Relaxed structures from a DFT study of Hf on W's site beside a vacancy of Se in free-standing monolayer 2H-WSe2

They can include metastable forms and reference structures, such as a clean host or a free molecule. Learned potentials proposed many of the starting structures, and made any amorphous part.

A slab (HfSe71W35, charge +1, net moment 1 μB), relaxed in r2SCAN+rVV10:
107
Lattice="19.7951 0 0 -9.8975 17.143 0 0 0 19" pbc="T T F"
Se -0.001 2 7.695
Se -1.675 4.823 7.817
Se 1.675 4.823 7.818
Se 3.294 1.913 7.886
Se 6.602 1.914 7.948
Se 13.192 1.914 7.948
Se 16.499 1.912 7.884
Se 4.961 4.766 7.936
Se 14.833 4.766 7.936
Se -3.312 7.633 7.933
Se 3.312 7.633 7.933
Se 0 7.66 7.904
Se -1.652 10.493 7.938
Se 1.652 10.492 7.938
Se -6.574 13.303 7.942
Se -0.001 13.339 7.949
Se 6.574 13.303 7.942
Se -8.197 16.149 7.916
Se 8.196 16.149 7.914
Se -4.906 16.177 7.922
Se 4.905 16.177 7.922
Se 9.897 1.913 7.963
Se 8.25 4.764 7.97
Se 11.544 4.764 7.969
Se 6.604 7.619 7.959
Se 9.897 7.616 7.975
Se 13.19 7.62 7.959
Se -4.948 10.471 7.959
Se 4.948 10.47 7.96
Se 8.249 10.468 7.971
Se 11.546 10.468 7.971
Se -3.291 13.333 7.957
Se 3.291 13.333 7.957
Se 9.897 13.332 7.97
Se -1.64 16.197 7.955
Se 1.639 16.196 7.955
W -1.568 2.94 9.432
W 1.565 2.94 9.434
W 0 5.702 9.516
W 6.598 0.006 9.612
W 9.898 0.01 9.627
W 13.196 0.006 9.612
Hf 0 0.157 9.553
W 4.916 2.857 9.587
W 8.241 2.855 9.63
W 11.552 2.855 9.63
W 14.879 2.857 9.586
W -3.281 5.705 9.577
W 3.281 5.706 9.578
W 6.589 5.717 9.624
W 9.898 5.713 9.639
W 13.205 5.717 9.623
W -1.652 8.579 9.59
W 1.651 8.579 9.59
W 4.948 8.564 9.621
W 8.242 8.566 9.638
W 11.551 8.566 9.638
W 14.848 8.564 9.621
W -6.592 11.423 9.63
W -3.294 11.425 9.619
W 0 11.431 9.612
W 3.293 11.425 9.62
W 6.592 11.422 9.63
W 9.898 11.427 9.635
W -8.198 14.248 9.616
W -4.949 14.291 9.615
W -1.643 14.29 9.621
W 1.641 14.29 9.621
W 4.949 14.291 9.615
W 8.198 14.25 9.615
W -6.549 17.14 9.567
W 6.55 17.139 9.566
Se 3.134 1.93 11.178
Se 16.659 1.93 11.177
Se -1.585 4.714 11.203
Se 1.584 4.715 11.204
Se -0.001 7.588 11.224
Se 6.557 1.912 11.277
Se 9.897 1.909 11.299
Se 13.237 1.913 11.276
Se 4.913 4.75 11.262
Se 8.235 4.76 11.296
Se 11.559 4.759 11.296
Se 14.881 4.751 11.262
Se -3.278 7.596 11.261
Se 3.277 7.597 11.262
Se 6.586 7.612 11.3
Se 9.897 7.615 11.305
Se 13.209 7.612 11.299
Se -4.937 10.465 11.29
Se -1.643 10.466 11.277
Se 1.643 10.465 11.277
Se 4.936 10.465 11.29
Se 8.244 10.474 11.301
Se 11.551 10.474 11.301
Se -6.575 13.323 11.3
Se -3.296 13.336 11.282
Se 0 13.331 11.288
Se 3.295 13.336 11.282
Se 6.575 13.323 11.3
Se 9.896 13.353 11.276
Se -8.208 16.209 11.253
Se -4.944 16.206 11.275
Se -1.653 16.198 11.286
Se 1.652 16.198 11.286
Se 4.943 16.207 11.274
Se 8.207 16.21 11.253

A slab (HfSe71W35, charge +1, net moment 3 μB), relaxed in r2SCAN+rVV10:
107
Lattice="19.7951 0 0 -9.8975 17.143 0 0 0 19" pbc="T T F"
Se 0 2.003 7.695
Se -1.677 4.825 7.814
Se 1.677 4.825 7.814
Se 3.296 1.911 7.88
Se 6.602 1.914 7.946
Se 13.192 1.914 7.946
Se 16.498 1.911 7.879
Se 4.962 4.767 7.933
Se 14.833 4.767 7.933
Se -3.313 7.633 7.931
Se 3.313 7.634 7.931
Se 0 7.662 7.901
Se -1.652 10.493 7.936
Se 1.651 10.493 7.937
Se -6.574 13.302 7.941
Se 0 13.34 7.947
Se 6.573 13.302 7.941
Se -8.196 16.146 7.914
Se 8.196 16.147 7.914
Se -4.905 16.178 7.92
Se 4.904 16.177 7.92
Se 9.897 1.914 7.961
Se 8.251 4.764 7.968
Se 11.543 4.764 7.968
Se 6.604 7.62 7.959
Se 9.897 7.616 7.975
Se 13.191 7.62 7.959
Se -4.948 10.471 7.958
Se 4.948 10.471 7.958
Se 8.249 10.467 7.971
Se 11.546 10.467 7.971
Se -3.292 13.333 7.956
Se 3.291 13.333 7.956
Se 9.897 13.331 7.969
Se -1.639 16.197 7.953
Se 1.638 16.197 7.953
W -1.565 2.939 9.426
W 1.564 2.94 9.426
W 0 5.704 9.512
W 6.6 0.006 9.61
W 9.897 0.011 9.625
W 13.195 0.006 9.61
Hf 0 0.15 9.551
W 4.915 2.859 9.583
W 8.242 2.855 9.628
W 11.552 2.855 9.628
W 14.88 2.859 9.583
W -3.281 5.706 9.574
W 3.281 5.706 9.575
W 6.589 5.717 9.622
W 9.897 5.714 9.638
W 13.206 5.717 9.622
W -1.652 8.579 9.587
W 1.652 8.579 9.587
W 4.947 8.565 9.62
W 8.242 8.565 9.638
W 11.552 8.565 9.638
W 14.848 8.565 9.62
W -6.592 11.422 9.629
W -3.293 11.425 9.618
W 0 11.432 9.61
W 3.293 11.425 9.618
W 6.592 11.422 9.63
W 9.897 11.427 9.635
W -8.198 14.248 9.614
W 8.198 14.249 9.614
W -4.95 14.291 9.613
W -1.642 14.291 9.619
W 1.642 14.291 9.619
W 4.949 14.291 9.613
W -6.55 17.14 9.563
W 6.549 17.14 9.562
Se 3.134 1.93 11.172
Se 16.66 1.93 11.172
Se -1.583 4.713 11.198
Se 1.583 4.714 11.198
Se 0 7.588 11.221
Se 6.555 1.913 11.273
Se 9.897 1.91 11.297
Se 13.239 1.913 11.273
Se 4.912 4.751 11.26
Se 8.235 4.759 11.295
Se 11.559 4.759 11.295
Se 14.882 4.75 11.26
Se -3.277 7.596 11.259
Se 3.277 7.596 11.259
Se 6.584 7.611 11.298
Se 9.897 7.615 11.305
Se 13.21 7.611 11.298
Se -4.936 10.466 11.289
Se -1.643 10.465 11.275
Se 1.642 10.465 11.275
Se 4.935 10.466 11.29
Se 8.244 10.474 11.301
Se 11.551 10.474 11.301
Se -6.574 13.323 11.299
Se -3.296 13.336 11.28
Se 0 13.332 11.286
Se 3.295 13.337 11.28
Se 6.574 13.324 11.299
Se 9.897 13.354 11.275
Se -8.206 16.209 11.251
Se -4.943 16.208 11.272
Se -1.652 16.199 11.285
Se 1.652 16.199 11.284
Se 4.942 16.208 11.272
Se 8.206 16.209 11.251

A slab (HfSe71W35, charge +1, net moment 1 μB), relaxed in r2SCAN+rVV10:
107
Lattice="19.7951 0 0 -9.8975 17.143 0 0 0 19" pbc="T T F"
Se 3.31 1.919 7.814
Se 16.488 1.919 7.816
Se 0.005 1.975 7.765
Se -1.681 4.823 7.766
Se 1.682 4.822 7.768
Se -8.164 16.13 7.767
Se 8.161 16.132 7.77
Se -4.907 16.179 7.85
Se 4.905 16.177 7.85
Se 6.609 1.917 7.872
Se 9.899 1.911 7.89
Se 13.188 1.917 7.875
Se 4.961 4.767 7.874
Se 8.25 4.767 7.897
Se 11.546 4.767 7.897
Se 14.836 4.768 7.874
Se -3.31 7.633 7.872
Se 0.001 7.643 7.852
Se 3.31 7.633 7.869
Se 6.605 7.622 7.891
Se 9.899 7.614 7.898
Se 13.191 7.621 7.893
Se -4.943 10.468 7.883
Se -1.653 10.486 7.875
Se 1.651 10.487 7.874
Se 4.944 10.467 7.882
Se 8.243 10.463 7.892
Se 11.552 10.464 7.895
Se -6.588 13.306 7.882
Se -3.29 13.33 7.88
Se 0 13.333 7.878
Se 3.288 13.328 7.877
Se 6.587 13.306 7.88
Se 9.899 13.304 7.862
Se -1.642 16.193 7.883
Se 1.64 16.194 7.882
W -1.618 2.957 9.393
W 1.626 2.955 9.395
Hf 9.902 17.094 9.418
W 3.333 0.005 9.484
W 6.598 0.011 9.537
W 13.195 0.008 9.538
W 16.461 0 9.485
W 4.929 2.852 9.52
W 14.868 2.854 9.522
W -3.283 5.714 9.523
W 0 5.688 9.473
W 3.283 5.716 9.523
W -1.65 8.576 9.531
W 1.653 8.576 9.529
W -0.001 11.428 9.544
W 3.299 11.427 9.548
W -4.94 14.29 9.538
W -1.644 14.285 9.548
W 1.644 14.286 9.547
W 4.936 14.286 9.535
W 8.26 14.269 9.522
W 11.535 14.27 9.522
W 9.897 0.004 9.553
W 8.246 2.857 9.557
W 11.55 2.859 9.557
W 6.592 5.721 9.555
W 9.898 5.713 9.566
W 13.205 5.718 9.556
W -4.947 8.569 9.555
W 4.946 8.567 9.553
W 8.252 8.566 9.564
W 11.545 8.567 9.565
W -6.581 11.412 9.555
W -3.3 11.428 9.55
W 6.584 11.412 9.552
W 9.896 11.423 9.552
Se 3.17 1.925 11.126
Se 16.626 1.922 11.121
Se 6.57 1.911 11.207
Se 9.898 1.905 11.224
Se 13.226 1.909 11.207
Se -1.602 4.728 11.161
Se 1.606 4.731 11.16
Se 4.925 4.75 11.195
Se 8.238 4.761 11.225
Se 11.558 4.761 11.226
Se 14.872 4.751 11.198
Se -3.283 7.607 11.203
Se 0.001 7.587 11.169
Se 3.284 7.607 11.203
Se 6.592 7.619 11.227
Se 9.898 7.615 11.235
Se 13.204 7.617 11.228
Se -4.937 10.47 11.226
Se -1.647 10.47 11.21
Se 1.647 10.47 11.209
Se 4.938 10.47 11.223
Se 8.243 10.477 11.223
Se 11.551 10.478 11.223
Se -6.602 13.337 11.198
Se -3.299 13.339 11.213
Se 0 13.331 11.216
Se 3.297 13.336 11.212
Se 6.601 13.336 11.196
Se 9.898 13.338 11.205
Se -8.211 16.216 11.189
Se -4.952 16.208 11.191
Se -1.656 16.196 11.211
Se 1.654 16.196 11.212
Se 4.949 16.204 11.19
Se 8.208 16.209 11.184

A slab (HfSe71W35, charge +1, net moment 3 μB), relaxed in HSE06:
107
Lattice="19.7233 0 0 -9.8616 17.0809 0 0 0 19" pbc="T T F"
Se 0.001 2.001 7.703
Se -1.671 4.815 7.807
Se 1.671 4.815 7.809
Se 3.285 1.903 7.887
Se 6.578 1.907 7.947
Se 13.144 1.907 7.945
Se 16.439 1.902 7.886
Se 4.943 4.75 7.931
Se 14.78 4.75 7.93
Se -3.302 7.607 7.928
Se 0 7.641 7.896
Se 3.301 7.607 7.929
Se -1.646 10.457 7.933
Se 1.646 10.457 7.934
Se -6.547 13.251 7.936
Se 0 13.293 7.945
Se 6.546 13.251 7.937
Se -8.159 16.085 7.919
Se -4.883 16.116 7.918
Se 4.882 16.115 7.917
Se 8.159 16.084 7.919
Se 9.861 1.908 7.959
Se 8.221 4.747 7.966
Se 11.501 4.747 7.966
Se 6.58 7.591 7.957
Se 9.861 7.588 7.972
Se 13.143 7.591 7.956
Se -4.931 10.432 7.956
Se 4.93 10.432 7.956
Se 8.219 10.429 7.969
Se 11.504 10.428 7.969
Se -3.28 13.284 7.955
Se 3.279 13.284 7.955
Se 9.861 13.283 7.975
Se -1.632 16.139 7.952
Se 1.631 16.138 7.951
W -1.558 2.949 9.42
W 1.559 2.948 9.423
W 0 5.69 9.504
W 6.576 0.004 9.606
W 9.861 0.012 9.62
W 13.147 0.004 9.605
Hf 0 0.141 9.565
W 8.213 2.845 9.624
W 11.51 2.845 9.623
W 4.899 2.853 9.581
W 14.824 2.852 9.578
W -3.269 5.685 9.568
W 3.269 5.686 9.57
W 6.564 5.695 9.617
W 9.861 5.692 9.632
W 13.159 5.695 9.616
W -1.645 8.549 9.58
W 1.645 8.55 9.581
W 4.93 8.533 9.614
W 8.212 8.534 9.632
W 11.511 8.534 9.632
W 14.793 8.532 9.613
W -6.568 11.38 9.624
W -3.282 11.383 9.612
W 0 11.391 9.604
W 3.281 11.383 9.612
W 6.567 11.381 9.625
W 9.862 11.38 9.631
W -8.156 14.187 9.613
W -4.932 14.238 9.61
W -1.636 14.239 9.614
W 1.635 14.239 9.614
W 4.931 14.238 9.61
W 8.156 14.187 9.613
W -6.512 17.071 9.566
W 6.511 17.07 9.564
Se 3.123 1.924 11.163
Se 16.601 1.923 11.161
Se -1.574 4.705 11.193
Se 1.575 4.706 11.194
Se -3.265 7.57 11.249
Se 0 7.564 11.212
Se 6.533 1.907 11.265
Se 9.862 1.903 11.289
Se 13.19 1.907 11.264
Se 4.894 4.736 11.254
Se 8.206 4.742 11.286
Se 11.518 4.742 11.285
Se 14.829 4.735 11.252
Se 3.265 7.571 11.25
Se 6.561 7.583 11.289
Se 9.862 7.587 11.295
Se 13.163 7.583 11.289
Se -4.917 10.426 11.28
Se -1.636 10.427 11.265
Se 1.636 10.428 11.265
Se 4.917 10.426 11.28
Se 8.213 10.433 11.293
Se 11.51 10.433 11.292
Se -6.545 13.269 11.297
Se -3.282 13.286 11.271
Se 0 13.283 11.277
Se 3.281 13.286 11.271
Se 6.544 13.269 11.297
Se 9.862 13.303 11.265
Se -8.163 16.137 11.255
Se -4.917 16.144 11.271
Se -1.644 16.139 11.276
Se 1.644 16.139 11.276
Se 4.917 16.144 11.27
Se 8.163 16.138 11.254

A slab (HfSe71W35, charge +1, net moment 1 μB), relaxed in HSE06:
107
Lattice="19.7233 0 0 -9.8616 17.0809 0 0 0 19" pbc="T T F"
Se -0.001 2 7.702
Se -1.671 4.814 7.809
Se 1.67 4.814 7.81
Se 3.285 1.902 7.889
Se 6.579 1.906 7.947
Se 13.144 1.907 7.948
Se 16.437 1.901 7.889
Se 4.943 4.75 7.933
Se 14.779 4.751 7.933
Se -3.302 7.607 7.931
Se 0 7.639 7.9
Se 3.302 7.607 7.931
Se -1.646 10.456 7.936
Se 1.646 10.456 7.936
Se -6.547 13.253 7.939
Se 0 13.292 7.947
Se 6.547 13.252 7.939
Se -8.161 16.088 7.923
Se -4.882 16.115 7.92
Se 4.882 16.115 7.919
Se 8.159 16.087 7.922
Se 9.861 1.907 7.961
Se 8.221 4.747 7.967
Se 11.502 4.747 7.967
Se 6.581 7.591 7.958
Se 9.861 7.588 7.973
Se 13.142 7.592 7.958
Se -4.93 10.433 7.958
Se 4.93 10.432 7.958
Se 8.219 10.429 7.97
Se 11.505 10.429 7.969
Se -3.278 13.284 7.956
Se 3.279 13.284 7.956
Se 9.86 13.283 7.976
Se -1.631 16.138 7.953
Se 1.632 16.138 7.953
W -1.564 2.949 9.425
W 1.563 2.948 9.426
W 0 5.688 9.507
W 6.577 0.004 9.608
W 9.862 0.011 9.621
W 13.147 0.004 9.608
Hf -0.002 0.15 9.566
W 8.212 2.845 9.625
W 11.51 2.845 9.625
W 4.9 2.851 9.582
W 14.823 2.853 9.582
W -3.269 5.685 9.571
W 3.269 5.686 9.571
W 6.565 5.695 9.618
W 9.862 5.692 9.633
W 13.158 5.695 9.618
W -1.646 8.549 9.583
W 1.645 8.548 9.583
W 4.931 8.533 9.615
W 8.213 8.534 9.633
W 11.51 8.535 9.633
W 14.793 8.534 9.615
W -6.568 11.381 9.626
W -3.282 11.383 9.614
W 0 11.39 9.606
W 3.282 11.383 9.614
W 6.567 11.381 9.626
W 9.862 11.381 9.632
W -8.158 14.188 9.615
W -4.93 14.238 9.612
W -1.636 14.239 9.616
W 1.636 14.239 9.616
W 4.931 14.238 9.612
W 8.157 14.188 9.615
W -6.51 17.07 9.567
W 6.51 17.07 9.567
Se 3.125 1.923 11.166
Se 16.597 1.923 11.165
Se -1.577 4.706 11.197
Se 1.576 4.706 11.197
Se 0 7.563 11.214
Se 6.535 1.906 11.267
Se 9.861 1.903 11.29
Se 13.189 1.907 11.267
Se 4.895 4.736 11.255
Se 8.206 4.743 11.287
Se 11.517 4.743 11.287
Se 14.828 4.737 11.255
Se -3.266 7.57 11.252
Se 3.266 7.57 11.252
Se 6.562 7.583 11.29
Se 9.861 7.587 11.296
Se 13.162 7.584 11.29
Se -4.917 10.426 11.282
Se -1.636 10.428 11.267
Se 1.637 10.427 11.267
Se 4.917 10.426 11.282
Se 8.213 10.434 11.293
Se 11.51 10.434 11.294
Se -6.545 13.27 11.298
Se -3.281 13.286 11.274
Se 0 13.282 11.279
Se 3.282 13.286 11.273
Se 6.545 13.269 11.298
Se 9.86 13.301 11.267
Se -8.164 16.141 11.253
Se -4.916 16.144 11.273
Se -1.644 16.139 11.278
Se 1.644 16.139 11.278
Se 4.916 16.144 11.273
Se 8.163 16.14 11.254

A slab (HfSe71W35, charge +1, net moment 1 μB), relaxed in HSE06:
107
Lattice="19.7233 0 0 -9.8616 17.0809 0 0 0 19" pbc="T T F"
Se 0.001 2 7.701
Se -1.67 4.816 7.81
Se 1.67 4.815 7.811
Se 3.286 1.902 7.89
Se 6.579 1.907 7.949
Se 13.144 1.906 7.948
Se 16.439 1.902 7.889
Se 4.944 4.751 7.934
Se 14.78 4.75 7.933
Se -3.302 7.607 7.931
Se 0.001 7.64 7.9
Se 3.301 7.607 7.932
Se -1.646 10.456 7.937
Se 1.646 10.456 7.937
Se -6.547 13.252 7.939
Se 0 13.292 7.949
Se 6.546 13.252 7.94
Se -8.159 16.087 7.921
Se -4.882 16.116 7.92
Se 4.882 16.115 7.919
Se 8.161 16.086 7.922
Se 9.862 1.907 7.962
Se 8.221 4.747 7.968
Se 11.502 4.747 7.968
Se 6.581 7.592 7.959
Se 9.862 7.588 7.974
Se 13.142 7.591 7.958
Se -4.93 10.431 7.958
Se 4.93 10.432 7.959
Se 8.218 10.429 7.971
Se 11.504 10.429 7.971
Se -3.28 13.284 7.958
Se 3.278 13.284 7.957
Se 9.862 13.283 7.977
Se -1.632 16.138 7.954
Se 1.631 16.138 7.954
W -1.562 2.949 9.424
W 1.562 2.948 9.426
W 0 5.689 9.508
W 6.576 0.004 9.609
W 9.861 0.011 9.622
W 13.146 0.004 9.608
Hf 0.001 0.149 9.565
W 8.213 2.845 9.626
W 11.511 2.845 9.625
W 4.9 2.852 9.583
W 14.824 2.851 9.582
W -3.269 5.685 9.571
W 3.269 5.685 9.572
W 6.564 5.695 9.619
W 9.861 5.692 9.634
W 13.159 5.695 9.619
W -1.645 8.548 9.584
W 1.645 8.549 9.585
W 4.93 8.533 9.617
W 8.213 8.535 9.634
W 11.511 8.534 9.634
W 14.793 8.532 9.616
W -6.567 11.381 9.626
W -3.282 11.382 9.615
W 0 11.39 9.607
W 3.282 11.383 9.616
W 6.567 11.38 9.627
W 9.861 11.381 9.633
W -8.156 14.188 9.614
W -4.932 14.238 9.612
W -1.636 14.239 9.617
W 1.636 14.239 9.617
W 4.93 14.238 9.613
W 8.157 14.187 9.615
W -6.511 17.071 9.568
W 6.51 17.07 9.566
Se 3.125 1.923 11.166
Se 16.599 1.923 11.165
Se -1.575 4.705 11.197
Se 1.576 4.705 11.197
Se 0.001 7.564 11.216
Se 6.534 1.907 11.268
Se 9.862 1.903 11.291
Se 13.189 1.906 11.267
Se 4.895 4.736 11.256
Se 8.206 4.743 11.288
Se 11.517 4.743 11.288
Se 14.829 4.735 11.255
Se -3.266 7.57 11.253
Se 3.265 7.57 11.253
Se 6.562 7.584 11.291
Se 9.862 7.587 11.297
Se 13.162 7.583 11.291
Se -4.918 10.425 11.283
Se -1.637 10.427 11.268
Se 1.636 10.428 11.269
Se 4.917 10.426 11.283
Se 8.213 10.434 11.295
Se 11.51 10.434 11.294
Se -6.545 13.269 11.298
Se -3.282 13.286 11.274
Se 0 13.282 11.28
Se 3.281 13.286 11.275
Se 6.545 13.269 11.299
Se 9.863 13.302 11.266
Se -8.163 16.14 11.254
Se -4.917 16.143 11.275
Se -1.644 16.139 11.279
Se 1.644 16.139 11.279
Se 4.916 16.144 11.273
Se 8.164 16.14 11.253

A slab (HfSe71W35, net moment 2 μB), relaxed in HSE06:
107
Lattice="19.7233 0 0 -9.8616 17.0809 0 0 0 19" pbc="T T F"
Se 0 1.99 7.691
Se 1.663 4.81 7.828
Se 3.28 1.899 7.902
Se 16.433 1.925 7.902
Se 4.939 4.749 7.946
Se -1.675 4.772 7.858
Se -3.3 7.602 7.944
Se -0.005 7.631 7.914
Se 3.297 7.605 7.946
Se -6.544 13.252 7.95
Se -8.161 16.088 7.935
Se -4.878 16.112 7.929
Se 8.171 16.083 7.912
Se 6.577 1.906 7.96
Se 9.863 1.907 7.98
Se 13.145 1.908 7.967
Se 8.219 4.746 7.983
Se 11.5 4.748 7.982
Se 14.777 4.753 7.955
Se 6.577 7.592 7.974
Se 9.86 7.589 7.99
Se 13.142 7.591 7.976
Se -4.929 10.43 7.972
Se 4.929 10.434 7.974
Se 8.217 10.431 7.983
Se 11.504 10.432 7.984
Se -1.645 10.452 7.952
Se 1.646 10.455 7.952
Se -3.276 13.282 7.968
Se 0.004 13.293 7.964
Se 3.282 13.29 7.969
Se 6.547 13.257 7.955
Se 9.86 13.287 7.991
Se -1.627 16.137 7.967
Se 1.639 16.139 7.967
Se 4.912 16.137 7.956
W 1.542 2.932 9.43
W -1.562 2.873 9.469
W -0.001 5.688 9.524
W 6.579 0.002 9.619
W 9.866 0.006 9.636
W 13.143 0.006 9.625
W 16.432 0.038 9.583
Hf -0.038 0.169 9.566
W 8.208 2.845 9.639
W 4.898 2.851 9.593
W 11.511 2.851 9.642
W 14.816 2.856 9.605
W -3.276 5.694 9.591
W 3.267 5.683 9.584
W 6.561 5.693 9.632
W 9.859 5.692 9.648
W 13.15 5.695 9.635
W -4.926 8.532 9.63
W -1.647 8.544 9.599
W 1.64 8.545 9.597
W 4.925 8.533 9.63
W 8.211 8.537 9.647
W 11.508 8.538 9.647
W -6.565 11.382 9.638
W -3.281 11.384 9.627
W 0.001 11.39 9.62
W 3.281 11.389 9.628
W 6.569 11.381 9.64
W 9.859 11.382 9.644
W -8.152 14.19 9.624
W -4.926 14.236 9.622
W -1.635 14.238 9.628
W 1.641 14.242 9.63
W 4.931 14.236 9.626
W 8.157 14.203 9.626
W -6.51 17.062 9.573
Se 3.117 1.916 11.167
Se 16.57 1.938 11.208
Se -1.58 4.688 11.202
Se 1.57 4.693 11.205
Se -0.003 7.559 11.231
Se 6.53 1.904 11.278
Se 9.86 1.902 11.301
Se 13.183 1.906 11.286
Se 4.89 4.732 11.267
Se 8.202 4.742 11.3
Se 11.513 4.745 11.305
Se 14.822 4.743 11.274
Se -3.265 7.571 11.272
Se 3.261 7.567 11.264
Se 6.558 7.584 11.302
Se 9.86 7.589 11.309
Se 13.16 7.586 11.302
Se -4.917 10.426 11.294
Se -1.636 10.426 11.279
Se 1.637 10.427 11.279
Se 4.916 10.428 11.293
Se 8.212 10.437 11.307
Se 11.509 10.439 11.305
Se -6.543 13.272 11.308
Se -3.28 13.286 11.286
Se 0.003 13.283 11.289
Se 3.284 13.291 11.289
Se 6.546 13.274 11.308
Se 9.862 13.307 11.273
Se -8.17 16.148 11.253
Se -4.916 16.141 11.282
Se -1.642 16.138 11.29
Se 1.649 16.138 11.296
Se 8.182 16.14 11.279
Se 4.946 16.161 11.268

A slab (HfSe71W35), relaxed in HSE06:
107
Lattice="19.7233 0 0 -9.8616 17.0809 0 0 0 19" pbc="T T F"
Se 0 1.968 7.671
Se 3.292 1.929 7.911
Se 16.431 1.929 7.911
Se -1.666 4.762 7.872
Se 1.666 4.763 7.872
Se 0 7.617 7.926
Se 6.58 1.907 7.977
Se 9.861 1.909 7.995
Se 13.143 1.907 7.977
Se 8.222 4.748 7.991
Se 11.501 4.748 7.991
Se 4.945 4.753 7.965
Se 14.778 4.753 7.965
Se -3.295 7.596 7.953
Se 3.295 7.596 7.953
Se 6.579 7.592 7.984
Se 9.862 7.592 8.001
Se 13.144 7.592 7.984
Se -4.926 10.429 7.985
Se -1.644 10.447 7.96
Se 1.643 10.447 7.96
Se 4.926 10.428 7.985
Se 8.221 10.439 7.992
Se 11.502 10.439 7.992
Se -6.527 13.247 7.952
Se 6.527 13.246 7.952
Se -3.274 13.288 7.976
Se 0 13.292 7.975
Se 3.273 13.288 7.976
Se 9.861 13.322 8.017
Se -8.162 16.086 7.96
Se -4.899 16.136 7.968
Se -1.631 16.139 7.975
Se 1.631 16.139 7.975
Se 4.899 16.136 7.968
Se 8.161 16.086 7.959
W -1.558 2.855 9.479
W 1.557 2.855 9.478
W 0 5.679 9.54
W 3.305 0.042 9.593
W 6.592 0.005 9.636
W 9.861 0.002 9.648
W 13.131 0.005 9.636
W 16.418 0.041 9.593
Hf -0.001 0.249 9.589
W 4.909 2.855 9.617
W 14.814 2.855 9.616
W -3.274 5.689 9.6
W 3.273 5.689 9.6
W 6.573 5.697 9.644
W 13.15 5.697 9.644
W -4.923 8.526 9.638
W -1.643 8.539 9.608
W 1.643 8.539 9.608
W 4.923 8.526 9.638
W -6.571 11.384 9.647
W -3.275 11.387 9.636
W 0 11.385 9.628
W 3.274 11.386 9.636
W 6.57 11.384 9.647
W -8.105 14.2 9.639
W -4.925 14.227 9.635
W -1.638 14.243 9.639
W 1.637 14.243 9.639
W 4.924 14.227 9.635
W 8.105 14.2 9.639
W 8.209 2.853 9.652
W 11.514 2.853 9.652
W 9.862 5.693 9.658
W 8.211 8.545 9.655
W 11.512 8.545 9.655
W 9.862 11.397 9.654
Se 3.154 1.942 11.221
Se 16.569 1.941 11.221
Se -1.578 4.677 11.211
Se 1.577 4.677 11.211
Se 0 7.552 11.242
Se 6.542 1.905 11.298
Se 9.861 1.904 11.309
Se 13.181 1.905 11.298
Se 4.901 4.744 11.283
Se 8.209 4.747 11.316
Se 11.514 4.747 11.316
Se 14.822 4.744 11.283
Se -3.261 7.567 11.28
Se 3.261 7.567 11.28
Se 6.561 7.588 11.311
Se 9.862 7.594 11.315
Se 13.162 7.588 11.311
Se -4.914 10.424 11.297
Se -1.635 10.422 11.288
Se 1.635 10.422 11.288
Se 4.913 10.424 11.297
Se 8.216 10.444 11.315
Se 11.507 10.444 11.315
Se -6.523 13.261 11.329
Se -3.276 13.287 11.298
Se 0 13.28 11.296
Se 3.276 13.287 11.298
Se 6.522 13.261 11.329
Se 9.861 13.336 11.268
Se -8.172 16.137 11.258
Se -1.642 16.136 11.308
Se 1.642 16.136 11.308
Se 8.171 16.137 11.259
Se -4.931 16.157 11.277
Se 4.931 16.157 11.276

A slab (HfSe71W35, net moment 2 μB), relaxed in HSE06:
107
Lattice="19.7233 0 0 -9.8616 17.0809 0 0 0 19" pbc="T T F"
Se 0 1.995 7.711
Se -1.671 4.816 7.809
Se 1.671 4.816 7.809
Se 3.279 1.903 7.884
Se 6.577 1.907 7.936
Se 13.146 1.907 7.936
Se 16.445 1.903 7.884
Se 4.941 4.751 7.926
Se 14.782 4.751 7.926
Se -3.302 7.608 7.925
Se 0 7.642 7.891
Se 3.301 7.608 7.925
Se -4.93 10.434 7.945
Se 4.929 10.434 7.945
Se -1.647 10.456 7.93
Se 1.647 10.456 7.93
Se -6.565 13.26 7.945
Se -3.28 13.282 7.943
Se 0 13.292 7.939
Se 3.28 13.282 7.942
Se 6.565 13.26 7.945
Se 9.862 13.261 7.934
Se -8.144 16.079 7.866
Se -4.88 16.114 7.906
Se -1.632 16.136 7.944
Se 1.632 16.136 7.944
Se 4.88 16.114 7.906
Se 8.144 16.079 7.866
Se 9.862 1.907 7.953
Se 8.22 4.747 7.96
Se 11.503 4.747 7.96
Se 6.58 7.592 7.953
Se 9.861 7.587 7.963
Se 13.143 7.592 7.953
Se 8.217 10.427 7.96
Se 11.506 10.427 7.96
W -1.548 2.951 9.421
W 1.547 2.951 9.42
Hf 0 0.055 9.504
W 0 5.696 9.501
W -6.522 17.06 9.546
W 6.522 17.06 9.546
W 6.576 0.006 9.595
W 9.862 0.008 9.611
W 13.147 0.006 9.595
W 8.21 2.845 9.615
W 11.513 2.845 9.614
W 4.902 2.851 9.571
W 14.821 2.851 9.571
W -3.27 5.689 9.566
W 3.269 5.689 9.566
W 6.563 5.694 9.61
W 9.861 5.693 9.624
W 13.16 5.694 9.61
W -4.928 8.539 9.607
W -1.645 8.548 9.576
W 1.644 8.548 9.576
W 4.928 8.539 9.608
W 8.217 8.533 9.624
W 11.506 8.533 9.624
W -6.562 11.375 9.614
W -3.286 11.385 9.605
W 0 11.392 9.597
W 3.286 11.385 9.605
W 6.562 11.375 9.614
W 9.861 11.385 9.616
W -4.923 14.24 9.597
W -1.639 14.235 9.605
W 1.64 14.235 9.605
W 4.923 14.24 9.597
W 8.225 14.207 9.59
W 11.499 14.207 9.59
Se 3.123 1.919 11.145
Se 16.6 1.919 11.145
Se -1.573 4.708 11.191
Se 1.573 4.707 11.191
Se 4.894 4.733 11.246
Se 14.829 4.733 11.246
Se -3.266 7.573 11.244
Se 0 7.567 11.209
Se 3.266 7.573 11.245
Se -8.171 16.151 11.239
Se 8.171 16.15 11.239
Se 6.532 1.904 11.256
Se 9.862 1.901 11.277
Se 13.191 1.904 11.256
Se 8.205 4.742 11.277
Se 11.518 4.742 11.277
Se 6.562 7.585 11.278
Se 9.861 7.587 11.289
Se 13.161 7.585 11.278
Se -4.919 10.431 11.275
Se -1.638 10.43 11.256
Se 1.638 10.43 11.256
Se 4.919 10.431 11.275
Se 8.214 10.437 11.279
Se 11.509 10.437 11.279
Se -6.573 13.286 11.259
Se -3.287 13.287 11.264
Se 0 13.284 11.267
Se 3.287 13.287 11.264
Se 6.572 13.286 11.259
Se 9.862 13.291 11.268
Se -4.922 16.144 11.254
Se -1.646 16.138 11.265
Se 1.647 16.138 11.265
Se 4.923 16.144 11.254
